Relaxed structures: LaH2F

One point defect at a time was put into LaH2F: F vacancy; La vacancy. The perfect cell has 32 atoms. Its lattice was held, and the atoms relaxed.

A neutral F vacancy in LaH2F (P6/mmm), 32-atom cell, spin-polarized, relaxed in PBEsol:
31
Lattice="4.1432 0 7.1763 4.1432 0 -7.1763 0 9.2279 0" pbc="T T T"
La 4.122 2.714 -7.127
H 4.141 6.935 -4.825
H 4.121 2.369 -4.749
F 2.115 4.577 -3.66
F 6.078 9.101 -3.738
F 6.153 4.493 -3.647
La 2.038 2.249 -3.516
La 6.193 2.168 -3.522
H 4.136 6.755 -2.403
H 4.115 2.104 -2.327
H 6.23 6.955 -1.203
H 2.058 7.053 -1.2
H 6.232 2.248 -1.114
H 2.04 2.491 -1.126
F 4.23 4.505 0.013
La 4.139 6.814 -0.012
La 4.11 2.18 0.06
F 4.332 9.11 0.056
H 2.006 2.265 1.23
H 6.206 2.385 1.241
H 2.049 6.936 1.168
H 6.232 6.939 1.166
H 4.137 6.748 2.382
H 4.113 2.111 2.456
F 6.371 9.187 3.309
La 2.065 6.803 3.575
La 6.209 6.896 3.577
H 4.134 7.044 4.783
H 4.11 2.482 4.855
F 4.241 4.972 6.985
La 4.138 7.238 7.163

A neutral La vacancy in LaH2F (P6/mmm), 32-atom cell, spin-polarized, relaxed in PBEsol:
{"group": "P6/mmm", "cell": {"a": 8.286, "c": 9.228}, "sites": [["F", "2e", 0, 0, 0.2684], ["F", "6i", 0, 0.5, 0.2496], ["H", "2c", "1/3", "2/3", 0], ["H", "2d", "1/3", "2/3", 0.5], ["H", "6l", 0.1684, 0.3368, 0], ["H", "6m", 0.1717, 0.3434, 0.5], ["La", "1b", 0, 0, 0.5], ["La", "3f", 0, 0.5, 0], ["La", "3g", 0, 0.5, 0.5]]}
